Relaxed surfaces of K3HS2 (P21/c)

Miller indices refer to the conventional cell with roughly a = 4.5 Å, b = 11.6 Å, c = 12.4 Å, beta = 92.6°. A slab's termination, or an adsorbate's site, needn't be the most stable one. Unless it was free, the lattice is the bulk crystal's, which may come from another functional.

A (011) slab (8 H, 24 K and 16 S atoms), relaxed in r2SCAN+rVV10:
48
Lattice="4.4327 0 0 0.6211 17.0183 0 0 0 31.3018" pbc="T T F"
K 0.808 3.741 7.975
K 1.175 14.625 8.086
H 3.293 10.76 8.218
H 2.003 0.504 8.368
K 0.938 7.332 8.445
S 0.693 0.707 8.613
S 3.201 9.506 8.692
S 3.037 5.227 9.441
S 3.403 13.83 10.021
K 1.101 11.474 10.129
K 2.913 2.093 10.797
K 1.242 15.682 11.239
K 3.304 8.509 11.668
K 0.725 4.911 11.754
K 3.355 12.408 12.873
S 0.667 1.866 13.024
S 1.093 10.159 13.148
H 1.807 7.066 13.693
S 2.806 6.165 13.848
K 3.529 16.86 14.015
S 1.258 14.451 14.26
K 2.834 3.119 14.922
H 2.373 14.31 15.009
K 3.278 9.086 15.054
K 0.534 5.952 16.248
H 1.439 0.727 16.293
K 0.978 11.919 16.38
S 2.554 0.587 17.042
K 0.904 15.196 17.286
S 1.005 8.873 17.454
H 2.005 7.971 17.609
S 2.719 4.878 18.154
S 3.145 13.171 18.278
K 0.457 2.629 18.428
K 3.086 10.127 19.548
K 0.507 6.529 19.633
K 3.191 16.374 20.063
K 0.898 12.945 20.505
K 2.711 3.564 21.172
S 0.408 1.208 21.281
S 0.775 9.81 21.861
S 0.611 5.532 22.609
S 3.118 14.33 22.689
K 2.874 7.706 22.857
H 1.809 14.534 22.934
H 0.519 4.278 23.083
K 2.637 0.413 23.215
K 3.003 11.297 23.326

A (130) slab (16 H, 48 K and 32 S atoms), relaxed in r2SCAN+rVV10 with the first 46 atoms held:
96
Lattice="12.3945 0 0 -0.6663 17.6855 0 0 0 27.7862" pbc="T T F"
S 11.853 4.261 11.762
S 9.129 16.172 11.795
S 8.13 7.406 11.863
K 8.594 4.287 12.029
K 1.176 6.99 12.046
K 8.887 13.081 11.987
S 5.629 13.349 11.978
K 11.469 1.095 12.207
K 3.688 16.043 12.231
K 6.234 9.989 12.252
H 6.275 14.468 12.379
H 5.009 2.155 12.484
K 7.596 0.58 12.631
K 5.05 6.634 12.611
K -0.185 15.528 12.656
K 10.108 9.633 12.816
K 2.69 12.336 12.834
S 5.655 3.274 12.885
K 2.397 3.542 12.876
S 3.154 9.217 13
S 2.155 0.451 13.068
S 11.826 12.362 13.101
H 10.984 7.045 13.627
H 0.078 12.903 14.159
S 9.573 1.811 14.719
S 11.63 7.586 14.685
S 7.908 10.73 14.786
K 8.665 16.406 14.91
S 5.406 16.674 14.901
K 8.372 7.611 14.952
K 0.954 10.314 14.97
K 11.247 4.419 15.13
K 4.132 1.682 15.155
K 6.012 13.313 15.175
H 6.719 0.108 15.302
H 4.787 5.479 15.408
K 4.827 9.959 15.534
K 0.259 1.168 15.58
K 7.374 3.905 15.555
K 9.885 12.958 15.74
S 5.433 6.598 15.808
K 2.175 6.867 15.8
K 2.468 15.661 15.757
S 2.932 12.542 15.924
S 1.933 3.776 15.991
S 11.604 15.687 16.024
H 0.014 0.931 7.496
H 4.839 17.245 8.598
S 12.292 1.033 8.831
K 9.069 1.313 8.777
K 8.868 9.931 8.935
K 1.082 4.045 9.05
S 8.37 4.157 9.047
S 5.636 10.162 8.969
S 9.356 12.815 9.058
H 6.452 11.212 9.213
K 4.066 13.012 9.22
K 6.436 6.638 9.29
K 11.055 15.43 9.291
K 5.491 3.27 9.681
K 7.297 15.006 9.682
S 5.98 0.01 9.772
K -0.17 12.156 9.833
K 10.246 6.39 9.935
K 3.025 8.7 9.878
S -0.26 9.009 10.002
K 1.943 17.588 9.967
S 3.416 5.603 10.156
S 1.702 14.532 10.295
H 11.062 3.767 10.776
H 0.204 9.51 11.169
H 10.858 10.438 16.617
H 0 16.18 17.01
S 9.359 5.416 17.491
S 7.646 14.344 17.631
K 9.119 2.359 17.819
S 11.322 10.939 17.784
K 8.037 11.248 17.908
K 0.815 13.558 17.851
S 5.748 2.253 18.014
K 11.232 7.792 17.954
K 3.765 4.942 18.105
K 5.571 16.678 18.105
K 0.007 4.518 18.495
K 4.626 13.309 18.496
K 6.996 6.936 18.566
H 4.609 8.736 18.573
S 1.706 7.133 18.729
S 2.692 15.79 18.74
K 9.98 15.903 18.737
S 5.426 9.785 18.818
K 2.194 10.017 18.851
K 2.659 0.949 19.01
S 11.83 1.229 18.955
H 6.222 2.703 19.189
H 11.714 1.331 20.29

A (010) slab (4 H, 12 K and 8 S atoms), relaxed in r2SCAN+rVV10:
24
Lattice="4.4327 0 0 0.6211 12.3789 0 0 0 26.1104" pbc="T T F"
K 1.359 9.102 7.912
S 2.026 12.121 7.904
H 3.187 11.571 8.318
K 3.531 5.423 9.182
K 3.626 1.713 9.277
S 3.61 8.47 9.978
S 1.313 3.815 10.49
K 1.521 10.758 10.685
H 2.165 0.923 11.643
K 1.339 6.854 11.599
S 3.158 0.168 12.17
K 3.493 3.353 12.588
K 3.803 9.543 13.523
S 3.468 6.358 13.94
K 1.028 0.665 14.511
H 2.475 7.112 14.467
K 1.21 4.569 15.425
S 1.623 10.004 15.62
S 3.299 2.281 16.133
K 3.936 7.902 16.833
K 3.842 11.613 16.928
H 2.876 5.381 17.793
K 1.048 2.912 18.198
S 1.716 5.932 18.207

A (021) slab (8 H, 24 K and 16 S atoms), relaxed in r2SCAN+rVV10 with the first 23 atoms held:
48
Lattice="4.4327 0 0 1.2421 27.3739 0 0 0 29.257" pbc="T T F"
K 1.106 7.53 12.338
S 1.969 24.631 12.29
H 2.956 19.641 12.538
K 4.169 22.419 12.499
K 3.217 3.951 12.796
S 3.396 9.746 12.855
H 2.645 13.031 13.034
S 1.574 13.852 13.131
K 1.526 17.075 13.061
S 2.858 1.095 14.346
H 1.787 1.915 14.443
K 4.149 25.246 14.416
S 1.037 5.201 14.622
K 1.216 10.996 14.681
H 2.719 22.68 14.939
K 1.505 19.902 14.978
K 3.326 7.417 15.139
S 3.706 17.689 15.187
K 3.637 14.446 15.532
S 3.79 22.233 15.634
K 3.238 3.632 16.196
K 0.574 0.119 16.562
S 1.264 8.892 17.124
K 0.811 0.449 7.845
K 1.072 3.688 9.546
H 2.662 6.577 9.468
S 3.036 1.118 9.628
S 3.334 5.722 10.252
K 4.19 25.32 10.414
K 1.133 11.265 11.389
S 1.854 20.115 11.926
K 0.723 0.473 12.001
K 1.456 16.603 17.178
H 1.15 7.59 17.428
K 1.596 23.633 17.473
S 1.373 13.273 17.574
K 3.496 10.879 17.9
K 3.689 19.869 17.884
S 3.865 25.759 18.214
H 2.277 1.78 18.322
S 1.131 2.488 18.423
K 3.6 14.084 19.447
S 3.63 17.172 19.756
S 1.518 21.312 19.793
K 1.584 27.282 19.796
H 2.317 17.184 20.061
K 3.748 23.366 20.171
K 3.748 19.809 21.279
